Relaxed structures from a DFT study of these cases:
- an O vacancy with 2 N in place of 2 O beside it near the interface of amorphous Al2O3 on amorphous InGaZnO4
- an O vacancy near the interface of amorphous Al2O3 on amorphous InGaZnO4

They can include metastable forms and reference structures, such as a clean host or a free molecule. Learned potentials proposed many of the starting structures, and made any amorphous part.

A periodic cell (Al52Ga20In20N2O155Zn20, charge +4), relaxed in r2SCAN:
269
Lattice="11 0 0 0 11 0 0 0 25.6374" pbc="T T T"
O 0.229 9.877 0.249
Ga 8.265 3.745 0.31
O 7.54 9.469 0.252
In 2.527 3.941 0.577
Zn 6.933 0.232 0.75
Zn 3.502 0.529 0.709
O 5.653 7.151 0.651
Ga 5.651 5.274 1.135
O 8.94 5.309 1.116
In 3.537 7.501 1.113
O 1.36 7.698 1.15
In 9.379 9.064 1.064
O 5.823 3.216 1.222
In 10.93 6.118 1.161
O 3.802 5.374 1.385
O 9.079 2.72 1.643
Zn 10.996 2.86 1.648
O 3.312 9.799 1.635
O 0.355 0.939 1.74
O 3.04 2.173 1.695
Zn 1.43 9.627 1.849
O 0.906 4.464 2.192
O 5.807 0.29 2.414
O 9.622 7.524 2.543
O 8.744 10.613 2.454
Ga 5.77 2.122 2.627
O 6.371 5.546 2.908
Zn 8.426 5.819 2.975
Ga 10.327 0.278 3.102
O 4.283 7.684 3.12
Ga 2.822 2.016 3.495
O 0.369 9.716 3.51
In 4.244 9.876 3.528
Zn 8.849 2.866 3.55
O 1.03 6.706 3.743
O 7.136 2.132 3.874
O 4.57 2.708 3.94
Zn 4.944 4.709 4.001
Ga 1.302 4.866 4.004
Ga 10.707 7.97 3.984
In 7.338 10.917 4.142
O 9.373 4.559 4.244
O 2.904 0.369 4.251
Zn 2.85 7.114 4.289
In 6.026 7.324 4.316
O 1.589 3.011 4.373
O 10.084 1.466 4.487
O 5.995 9.38 4.509
O 3.175 5.191 4.617
O 7.926 6.883 5.015
O 2.929 8.824 5.142
Zn 1.564 10.177 5.051
Ga 5.702 2.433 5.529
O 8.751 10.062 5.461
O 6.156 4.262 5.594
Zn 0.139 2.929 5.689
O 10.633 8.131 5.793
O 6.549 0.889 5.947
O 0.833 4.913 5.954
In 8.354 4.994 5.971
O 5.039 6.821 6.151
In 9.74 0.552 6.47
In 2.778 4.1 6.458
O 4.135 2.389 6.636
In 8.64 8.251 6.584
O 0.794 10.77 6.739
Zn 0.291 6.559 6.759
O 9.708 2.657 7.02
In 3.861 8.303 6.951
Zn 2.743 0.936 7.083
O 1.503 2.533 7.202
Zn 5.699 5.383 7.318
O 4.118 10.397 7.332
O 9.401 6.314 7.406
O 1.729 7.712 7.62
In 6.335 10.818 7.664
O 7.445 4.456 7.792
O 7.018 8.813 7.783
Ga 0.783 9.319 7.901
O 8.422 0.423 8.131
O 4.037 4.56 8.113
In 8.085 2.548 8.518
O 6.078 1.886 8.646
Ga 4.405 2.695 8.579
O 10.094 9.084 8.659
In 0.228 3.071 8.793
Zn 8.538 5.541 9.034
O 3.313 1.167 9.128
O 4.175 8.325 9.082
O 5.937 6.134 9.184
Ga 3.853 10.233 9.248
O 1.926 9.779 9.359
O 10.906 1.184 9.624
O 9.417 3.834 9.637
Zn 2.227 7.662 9.584
In 6.319 8.175 9.648
O 5.695 10.382 9.798
O 1.697 3.931 9.982
In 9.347 10.912 9.971
Zn 1.616 0.542 10.1
Ga 4.598 5.278 10.123
O 8.308 7.096 10.223
Ga 9.975 7.95 10.181
O 4.521 3.416 10.388
O 0.48 6.965 10.357
Zn 6.12 1.253 10.534
O 8.066 1.503 10.58
O 3.171 6.409 10.715
Ga 2.862 3.006 11.165
O 9.754 9.406 11.354
In 1.213 5.385 11.542
O 2.176 1.409 11.692
In 9.224 2.813 11.694
O 3.436 9.372 11.774
O 5.444 5.917 11.858
Zn 7.556 6.307 11.943
Ga 4.25 7.522 11.896
O 5.939 8.47 11.958
O 5.249 1.212 12.208
O 10.995 3.688 12.181
O 8.231 4.581 12.341
Zn 5.056 10.325 12.395
O 2.831 4.26 12.511
O 10.119 1.085 12.818
Ga 0.95 1.251 13.034
O 8.366 7.759 13.228
Ga 9.827 9 13.173
Zn 4.396 4.933 13.28
Ga 2.322 9.125 13.256
O 3.302 7.348 13.443
O 0.58 8.305 13.403
Ga 5.968 2.089 13.608
O 0.65 5.638 13.6
Ga 6.764 8.465 13.746
O 7.821 2.252 13.772
O 5.939 3.926 13.808
Al 0.136 4.009 13.948
O 1.55 10.74 13.871
Al 7.837 4.107 13.991
O 6.358 10.216 14.06
O 1.054 2.541 14.304
Al 0.716 7.008 14.622
O 9.49 9.942 14.728
In 9.313 1.087 14.83
O 9.541 3.879 14.787
O 7.522 5.612 14.973
O 3.184 9.243 15.035
O 5.286 1.464 15.244
O 5.788 7.594 15.195
O 4.161 5.71 15.256
Al 3.69 7.525 15.265
Al 6.216 0.008 15.641
O 10.295 7.245 15.618
Al 2 10.424 15.589
Al 5.861 5.691 15.686
O 2.042 6.8 15.735
O 3.143 3.411 15.786
Al 1.537 2.524 16.035
Al 2.55 5.07 16.043
Al 8.756 6.444 15.99
O 0.801 4.299 16.067
Al 9.898 8.941 16.183
O 7.754 0.641 16.284
O 2.311 0.974 16.264
Al 4.64 2.723 16.345
O 8.216 8.155 16.393
O 0.578 9.622 16.368
O 10.518 1.948 16.465
O 5.855 4.028 16.463
Al 10.136 3.752 16.573
O 5.578 9.777 16.725
Al 6.508 8.221 16.836
N 8.951 5.059 17.209
O 4.047 7.684 17.278
Al 7.261 4.363 17.431
O 6.569 6.248 17.435
O 2.826 10.172 17.714
O 2.624 5.197 17.832
O 4.377 1.945 17.89
Al 4.292 9.329 17.857
Al 7.811 1.236 17.967
O 1.641 2.536 18.011
Al 2.723 1.042 18.108
Al 1.111 9.566 18.063
O 7.604 2.925 18.257
Al 2.838 6.862 18.303
O 10.186 9.007 18.449
O 10.507 3.49 18.459
Al 10.922 1.736 18.572
Al 1.302 4.242 18.638
O 1.48 7.939 18.628
O 6.722 8.54 18.633
O 6.423 0.428 18.697
O 9.341 0.756 18.711
O 0.881 0.156 18.81
O 0.252 5.736 18.935
Al 7.198 6.917 19.048
Al 9.643 4.962 19.065
Al 10.764 7.418 19.234
O 8.902 6.668 19.274
Al 5.142 1.527 19.473
Al 9.483 10.238 19.604
O 4.571 9.304 19.678
Al 6.371 9.962 19.809
O 3.39 0.9 19.858
O 3.613 6.604 19.929
O 1.931 4.156 20.348
N 6.011 6.198 20.305
O 0.445 1.879 20.407
O 5.935 2.825 20.542
O 8 10.09 20.495
Al 0.939 0.169 20.703
O 9.626 4.668 20.84
Al 4.855 7.727 20.8
O 5.572 0.336 20.928
O 2.079 9.763 20.856
Al 3.761 10.5 20.944
O 0.006 7.507 20.976
O 10.437 10.293 21.045
Al 5.869 4.507 21.139
Al 2.895 5.438 21.085
Al 1.25 2.95 21.483
O 6.245 8.666 21.471
Al 10.942 5.785 21.742
O 4.219 4.531 21.837
Al 1.609 8.196 21.777
Al 6.556 1.625 21.895
O 3.576 8.157 22.011
O 1.718 6.291 22.051
Al 7.593 9.598 22.154
O 8.215 2.326 22.287
Al 8.84 4.168 22.382
O 7.127 4.83 22.381
O 0.937 0.438 22.521
O 2.588 2.407 22.581
O 0.322 3.973 22.575
O 3.839 10.904 22.774
Al 10.566 10.218 22.865
O 6.949 0.065 23.034
O 9.682 5.931 23.008
O 9.046 9.059 23.005
Al 4.018 3.28 23.069
O 5.55 2.389 23.183
Al 2.402 0.769 23.329
O 0.739 8.841 23.276
O 5.019 6.424 23.584
Al 4.111 7.882 23.659
Al 6.569 5.762 23.806
Al 9.249 7.441 23.772
Al 5.312 10.804 23.793
Al 8.686 1.716 23.909
O 9.963 0.506 24.192
O 9.286 3.54 24.217
O 7.564 7.162 24.25
Al 0.086 3.893 24.315
O 5.325 9.094 24.262
O 4.01 3.421 24.802
O 2.792 8.006 24.779
O 2.103 0.463 24.991
Al 1.013 8.37 25.024
Al 5.682 2.61 25.094
O 7.485 1.946 25.224
O 6.66 4.593 25.151
O 0.971 5.114 25.199
O 10.252 7.615 25.224
Al 6.525 8.22 25.239
O 5.176 0.781 25.282
O 0.551 2.538 25.336
Al 0.396 0.708 25.514

A periodic cell (Al52Ga20In20N2O155Zn20, charge +4, net moment 2 μB), relaxed in r2SCAN:
269
Lattice="11 0 0 0 11 0 0 0 25.6374" pbc="T T T"
O 7.578 9.475 0.242
O 0.268 9.911 0.26
Ga 8.218 3.772 0.364
In 2.556 3.936 0.55
O 5.642 7.142 0.595
Zn 3.54 0.524 0.739
Zn 7.016 0.229 0.845
Ga 5.657 5.282 1.133
O 8.946 5.335 1.101
In 3.554 7.52 1.08
O 1.395 7.716 1.125
In 9.405 9.097 1.1
O 5.889 3.209 1.212
In 10.949 6.148 1.218
O 3.81 5.381 1.338
O 9.073 2.718 1.629
O 3.327 9.791 1.623
O 3.095 2.194 1.683
Zn 10.984 2.901 1.669
O 0.367 0.983 1.752
Zn 1.45 9.627 1.876
O 0.929 4.478 2.188
O 5.795 0.3 2.438
O 8.714 10.681 2.407
Ga 5.752 2.136 2.636
O 9.617 7.551 2.556
O 6.367 5.551 2.895
Zn 8.413 5.859 2.968
Ga 10.31 0.311 3.086
O 4.281 7.689 3.101
Ga 2.814 2.035 3.481
Zn 8.824 2.893 3.541
O 0.342 9.742 3.494
In 4.231 9.876 3.54
O 0.999 6.729 3.709
O 7.123 2.15 3.878
O 4.556 2.733 3.94
Zn 4.941 4.733 4.011
Ga 1.305 4.891 3.996
Ga 10.687 8 4.008
O 2.88 0.379 4.215
O 9.376 4.585 4.211
In 7.302 10.936 4.157
Zn 2.824 7.146 4.262
In 5.997 7.331 4.342
O 1.588 3.034 4.355
O 10.069 1.501 4.458
O 5.975 9.386 4.53
O 3.173 5.229 4.618
O 7.92 6.909 4.993
O 2.915 8.846 5.143
Zn 1.548 10.203 5.051
O 8.752 10.066 5.404
Ga 5.682 2.457 5.535
Zn 0.114 2.961 5.647
O 6.153 4.278 5.594
O 10.639 8.187 5.815
O 6.502 0.9 5.948
O 0.824 4.935 5.929
In 8.335 5.007 5.934
O 5.065 6.847 6.213
In 9.717 0.575 6.419
In 2.76 4.13 6.449
O 4.109 2.429 6.639
In 8.607 8.28 6.57
Zn 0.3 6.581 6.735
O 0.763 10.793 6.74
O 9.682 2.679 6.978
In 3.836 8.322 6.96
Zn 2.708 0.945 7.07
O 1.481 2.538 7.149
O 9.415 6.341 7.341
O 4.094 10.429 7.349
Zn 5.714 5.407 7.367
O 1.712 7.727 7.615
In 6.278 10.867 7.697
O 7.448 4.518 7.793
O 7.01 8.876 7.819
Ga 0.726 9.314 7.866
O 8.387 0.454 8.07
O 4.017 4.601 8.136
In 8.052 2.572 8.454
O 6.039 1.924 8.635
Ga 4.345 2.693 8.572
In 0.238 3.049 8.745
O 10.051 9.087 8.683
Zn 8.694 5.549 8.96
O 3.223 1.196 9.131
O 4.175 8.349 9.089
O 1.873 9.79 9.346
Ga 3.801 10.256 9.257
O 5.934 6.069 9.383
O 9.436 3.827 9.564
Zn 2.139 7.724 9.586
In 6.287 8.188 9.642
O 10.803 1.25 9.755
O 1.742 3.894 9.919
O 5.585 10.481 9.927
In 9.271 10.87 9.895
Ga 4.395 5.251 10.043
Zn 1.52 0.53 10.107
O 8.262 7.039 10.197
Ga 9.897 7.928 10.208
O 0.401 6.949 10.337
O 4.481 3.388 10.389
O 8.009 1.473 10.542
Zn 6.055 1.426 10.578
O 3.064 6.434 10.69
Ga 2.827 2.936 11.165
Zn 7.097 5.756 11.296
In 1.217 5.366 11.44
O 9.655 9.395 11.372
In 9.289 2.741 11.518
O 2.15 1.338 11.721
O 3.405 9.379 11.789
O 5.235 5.838 11.883
Ga 4.184 7.507 11.872
O 5.899 8.439 11.882
O 0.018 3.64 12.033
O 8.072 4.39 12.166
Zn 5.056 10.401 12.16
O 5.183 1.329 12.28
O 2.727 4.168 12.527
O 10.132 1.079 12.831
Ga 0.965 1.224 13.093
Ga 9.901 9.095 13.165
Zn 4.263 4.88 13.303
Ga 2.375 9.161 13.322
O 0.62 8.338 13.392
O 0.61 5.625 13.536
O 3.269 7.37 13.45
O 8.399 7.852 13.482
Ga 6.634 8.506 13.616
Al 0.148 3.974 13.724
Ga 5.888 2.068 13.761
O 7.737 2.228 13.861
Al 7.83 4.048 13.861
O 6.364 10.281 13.973
O 1.59 10.758 13.991
O 5.879 3.946 14.078
O 0.974 2.556 14.365
O 9.574 3.894 14.627
Al 0.753 6.99 14.56
O 9.627 9.987 14.749
In 9.258 1.048 14.758
O 7.613 5.512 14.876
Al 8.568 6.968 15.025
O 5.752 7.644 15.043
O 3.199 9.219 15.15
O 4.17 5.632 15.245
Al 3.771 7.467 15.229
O 5.214 1.366 15.382
Al 5.893 5.249 15.544
O 10.261 7.223 15.494
Al 6.217 10.897 15.617
O 2.049 6.744 15.697
Al 1.983 10.38 15.705
O 3.036 3.347 15.88
Al 1.432 2.515 16.107
Al 2.572 5.062 16.071
O 7.758 0.582 16.225
Al 9.915 8.911 16.172
Al 10.111 3.696 16.277
O 0.755 4.306 16.288
O 8.187 8.245 16.25
O 2.157 0.956 16.429
O 10.449 1.963 16.526
Al 4.464 2.556 16.487
O 0.576 9.531 16.463
O 5.568 3.884 16.792
Al 6.512 7.959 16.821
O 5.663 9.695 16.782
O 6.516 6.146 17.042
O 4.079 7.615 17.249
Al 4.252 9.28 17.713
Al 7.854 1.263 17.826
O 7.768 3.164 17.762
N 9.008 3.889 17.825
O 2.764 10.098 17.776
O 2.725 5.208 17.875
Al 6.541 4.67 18.014
O 4.16 1.82 18.054
O 1.409 2.592 18.154
Al 1.076 9.451 18.172
Al 2.542 0.947 18.265
Al 2.975 6.846 18.384
O 6.442 0.585 18.609
O 6.776 8.337 18.612
O 10.261 8.947 18.567
O 9.276 0.676 18.697
Al 10.823 1.703 18.656
Al 1.426 4.32 18.664
O 1.491 7.769 18.662
O 0.082 5.475 18.847
O 0.849 0.141 18.857
O 9.79 3.243 18.863
Al 10.773 7.254 19.22
O 9.019 6.711 19.308
Al 9.432 4.974 19.43
O 4.636 9.255 19.523
Al 6.397 9.987 19.465
Al 5.007 1.376 19.578
Al 9.474 10.173 19.629
N 6.723 5.283 19.687
Al 7.355 7.026 19.675
O 3.233 0.761 20.042
O 3.809 6.601 19.998
O 1.993 4.267 20.39
O 7.919 9.941 20.395
O 0.425 1.914 20.472
O 5.979 2.573 20.551
Al 4.874 7.843 20.684
O 5.548 0.091 20.827
Al 0.967 0.172 20.758
O 1.984 9.617 20.851
Al 6.062 4.303 21.039
O 10.987 7.324 20.983
O 9.695 4.655 21.109
Al 3.734 10.302 21.093
O 10.39 10.352 21.081
Al 3.057 5.475 21.183
O 6.609 7.915 21.191
Al 1.319 3.002 21.49
O 4.383 4.432 21.745
Al 1.374 8.179 21.769
Al 6.598 1.429 21.896
Al 0.037 5.734 21.945
O 3.978 8.588 21.953
Al 7.555 9.366 22.045
O 1.92 6.448 22.111
O 8.211 2.236 22.326
O 0.979 0.39 22.55
O 2.643 2.406 22.54
Al 8.767 4.141 22.525
O 7.098 4.769 22.451
O 0.575 4.078 22.663
O 3.85 10.969 22.837
O 9.022 8.997 22.948
Al 10.518 10.242 22.903
O 6.882 10.838 22.898
Al 4.12 3.208 23.017
O 5.583 2.212 23.175
O 9.784 5.924 23.2
O 0.639 8.822 23.283
Al 2.419 0.819 23.364
O 4.931 6.45 23.408
Al 4.126 7.958 23.611
Al 6.465 5.781 23.78
Al 9.234 7.44 23.847
Al 5.32 10.806 23.835
Al 8.758 1.746 23.958
O 9.983 0.499 24.21
O 9.335 3.526 24.2
O 7.512 7.17 24.198
O 5.351 9.093 24.283
Al 0.119 3.964 24.36
O 4.07 3.396 24.75
O 2.784 8.077 24.701
O 2.133 0.525 25.022
Al 1.011 8.394 25.039
Al 5.709 2.558 25.104
O 6.647 4.63 25.142
O 7.513 1.942 25.21
O 1.004 5.172 25.241
O 5.231 0.752 25.336
O 0.565 2.574 25.339
O 10.232 7.669 25.283
Al 6.549 8.237 25.258
Al 0.437 0.738 25.555

A periodic cell (Al52Ga20In20N2O155Zn20, charge +4, net moment 2 μB), relaxed in r2SCAN:
269
Lattice="11 0 0 0 11 0 0 0 25.6374" pbc="T T T"
O 0.228 9.885 0.219
O 7.556 9.475 0.253
Ga 8.217 3.747 0.38
In 2.503 3.939 0.58
O 5.62 7.126 0.59
Zn 3.498 0.539 0.722
Zn 6.982 0.245 0.807
Ga 5.625 5.272 1.132
O 8.912 5.329 1.086
In 3.53 7.519 1.059
O 1.371 7.699 1.091
In 9.388 9.072 1.079
O 5.842 3.216 1.218
In 10.91 6.124 1.18
O 3.776 5.385 1.347
O 9.036 2.65 1.628
O 3.293 9.8 1.609
O 0.347 0.947 1.739
O 3.045 2.185 1.695
Zn 10.939 2.874 1.663
Zn 1.416 9.622 1.838
O 0.891 4.46 2.181
O 5.775 0.285 2.41
O 8.711 10.623 2.439
O 9.618 7.528 2.534
Ga 5.736 2.118 2.626
O 6.35 5.569 2.882
Zn 8.399 5.825 2.952
Ga 10.296 0.294 3.088
O 4.264 7.706 3.082
Ga 2.801 2.024 3.496
Zn 8.816 2.886 3.538
O 0.344 9.726 3.483
In 4.206 9.882 3.523
O 1.012 6.715 3.695
O 7.114 2.115 3.858
O 4.548 2.705 3.939
Zn 4.947 4.716 4.005
Ga 1.302 4.881 3.993
Ga 10.694 7.978 3.981
O 2.862 0.373 4.247
O 9.344 4.576 4.238
In 7.298 10.931 4.157
Zn 2.832 7.133 4.261
In 5.981 7.342 4.314
O 1.569 3.028 4.359
O 10.064 1.477 4.473
O 5.949 9.402 4.53
O 3.173 5.212 4.608
O 7.896 6.926 4.983
O 2.901 8.835 5.143
Zn 1.52 10.175 5.058
O 8.724 10.07 5.445
Ga 5.716 2.469 5.522
O 6.155 4.282 5.548
Zn 0.123 2.963 5.675
O 10.631 8.176 5.779
O 0.837 4.941 5.942
In 8.272 5.025 5.936
O 6.567 0.934 5.98
O 5.048 6.86 6.177
In 9.718 0.564 6.44
In 2.781 4.137 6.454
O 4.144 2.436 6.638
In 8.611 8.266 6.557
Zn 0.279 6.588 6.733
O 0.761 10.78 6.755
In 3.848 8.338 6.944
O 9.74 2.638 7.031
Zn 2.753 0.964 7.057
O 1.516 2.55 7.177
O 4.129 10.441 7.337
Zn 5.693 5.421 7.362
O 9.385 6.364 7.353
O 1.705 7.738 7.635
In 6.318 10.878 7.709
O 7.446 4.47 7.783
O 7.042 8.887 7.84
Ga 0.758 9.335 7.919
O 8.421 0.452 8.125
O 4.02 4.599 8.147
In 8.079 2.58 8.472
Ga 4.384 2.713 8.573
O 6.067 1.918 8.665
O 10.091 9.104 8.737
In 0.258 3.062 8.774
Zn 8.617 5.554 8.963
O 3.275 1.204 9.124
O 4.189 8.365 9.062
Ga 3.837 10.267 9.246
O 5.971 6.112 9.341
O 1.917 9.809 9.371
O 9.447 3.841 9.601
Zn 2.196 7.703 9.591
In 6.293 8.179 9.641
O 10.861 1.249 9.766
O 5.617 10.479 9.935
In 9.323 10.899 9.948
O 1.734 3.92 9.97
Zn 1.592 0.569 10.11
Ga 4.503 5.276 10.082
O 8.303 7.039 10.248
Ga 9.94 7.925 10.236
O 4.527 3.408 10.397
O 0.462 6.978 10.412
Zn 6.084 1.431 10.596
O 8.044 1.493 10.589
O 3.142 6.441 10.711
Ga 2.871 2.996 11.189
O 9.663 9.397 11.398
In 1.26 5.384 11.524
Zn 7.232 5.873 11.499
In 9.293 2.801 11.563
O 2.212 1.382 11.724
O 3.46 9.383 11.803
O 5.332 5.855 11.924
Ga 4.24 7.502 11.906
O 5.95 8.45 11.881
O 0.022 3.671 12.121
Zn 5.076 10.431 12.195
O 5.252 1.365 12.324
O 8.172 4.458 12.345
O 2.788 4.213 12.554
O 10.161 1.115 12.83
Ga 0.993 1.278 13.065
Ga 9.932 9.083 13.184
Zn 4.336 4.904 13.341
Ga 2.389 9.15 13.3
O 0.641 8.323 13.412
O 3.288 7.36 13.46
O 8.425 7.819 13.488
O 0.605 5.63 13.625
Ga 6.668 8.52 13.623
Ga 5.955 2.113 13.802
Al 0.132 3.987 13.822
O 7.806 2.246 13.943
O 1.588 10.77 13.93
Al 7.908 4.062 14.031
O 6.363 10.298 13.972
O 5.955 3.976 14.205
O 1.052 2.588 14.363
Al 0.768 7.01 14.623
In 9.326 1.026 14.778
O 9.64 9.973 14.752
O 9.627 3.888 14.867
O 7.675 5.537 15.041
O 5.777 7.676 15.036
Al 8.618 7.001 15.068
O 3.196 9.226 15.115
Al 3.79 7.495 15.248
O 4.218 5.672 15.266
O 5.322 1.442 15.454
Al 5.94 5.333 15.62
O 10.293 7.267 15.574
Al 1.994 10.399 15.632
Al 6.217 10.904 15.619
O 2.077 6.736 15.734
O 3.143 3.354 15.853
Al 1.576 2.468 16.069
Al 2.653 5.059 16.074
O 7.794 0.485 16.247
O 8.201 8.306 16.224
Al 9.922 8.962 16.247
O 2.315 0.925 16.383
O 10.588 1.793 16.439
O 0.879 4.245 16.397
O 0.599 9.596 16.426
Al 10.26 3.536 16.484
Al 4.554 2.624 16.559
Al 6.568 8.109 16.835
O 5.619 9.707 16.764
O 5.522 4.059 16.965
O 6.416 6.351 17.109
O 4.001 7.642 17.286
O 7.66 2.899 17.794
Al 4.272 9.275 17.797
O 2.789 10.094 17.838
Al 7.819 1.057 17.87
O 2.776 5.201 17.88
O 4.191 1.858 18.092
O 1.511 2.504 18.133
Al 1.081 9.494 18.118
Al 2.589 0.929 18.255
O 10.055 3.427 18.268
Al 5.987 5.155 18.255
Al 2.812 6.885 18.35
O 10.113 8.967 18.435
N 7.605 3.888 18.543
Al 1.384 4.284 18.518
Al 10.853 1.735 18.62
O 1.339 7.816 18.57
O 6.947 8.509 18.618
O 6.383 0.519 18.652
O 9.292 0.744 18.735
O 0.826 0.118 18.837
O 0.137 5.559 18.814
Al 10.657 7.27 19.123
O 8.889 6.505 19.17
Al 9.562 4.828 19.266
Al 4.982 1.402 19.623
O 4.704 9.195 19.572
Al 6.4 9.986 19.614
Al 9.481 10.208 19.624
Al 7.379 7.191 19.735
N 5.997 5.898 19.92
O 3.221 0.698 20.049
O 3.447 6.705 20.018
O 1.858 4.219 20.321
O 0.372 1.874 20.432
O 5.894 2.725 20.541
O 7.958 10.128 20.478
Al 4.931 7.567 20.647
Al 1.008 0.133 20.718
O 1.998 9.547 20.847
O 5.548 0.175 20.888
O 10.82 7.341 20.892
O 9.628 4.53 20.966
O 10.454 10.253 21.043
Al 5.847 4.463 21.115
Al 2.834 5.475 21.122
Al 3.751 10.171 21.088
O 6.698 8.104 21.216
Al 1.244 2.968 21.458
Al 1.234 8.152 21.699
O 4.174 4.495 21.782
Al 10.928 5.704 21.842
Al 6.533 1.515 21.918
O 4.089 8.496 21.91
O 1.695 6.405 22.09
Al 7.567 9.484 22.098
O 8.163 2.266 22.311
O 7.058 4.805 22.392
O 0.966 0.372 22.509
O 2.572 2.394 22.538
Al 8.725 4.134 22.469
O 0.454 4.039 22.614
O 3.824 10.906 22.829
Al 10.518 10.241 22.884
O 9.635 5.914 23.042
O 9.013 9.04 22.984
O 6.863 10.928 22.967
Al 4.002 3.256 23.05
O 5.514 2.327 23.163
Al 2.401 0.785 23.337
O 0.603 8.797 23.251
O 4.953 6.43 23.416
Al 4.14 7.943 23.581
Al 6.481 5.774 23.796
Al 9.209 7.434 23.802
Al 5.283 10.789 23.848
Al 8.708 1.743 23.941
O 9.963 0.515 24.173
O 9.29 3.53 24.183
O 7.511 7.161 24.227
Al 0.083 3.913 24.334
O 5.341 9.085 24.299
O 2.776 8.051 24.663
O 3.992 3.41 24.781
O 2.096 0.503 24.996
Al 0.995 8.361 24.998
Al 5.67 2.605 25.091
O 6.615 4.586 25.124
O 7.469 1.937 25.201
O 0.954 5.14 25.206
O 10.223 7.621 25.234
O 5.178 0.785 25.31
O 0.527 2.55 25.338
Al 6.536 8.227 25.269
Al 0.401 0.722 25.536
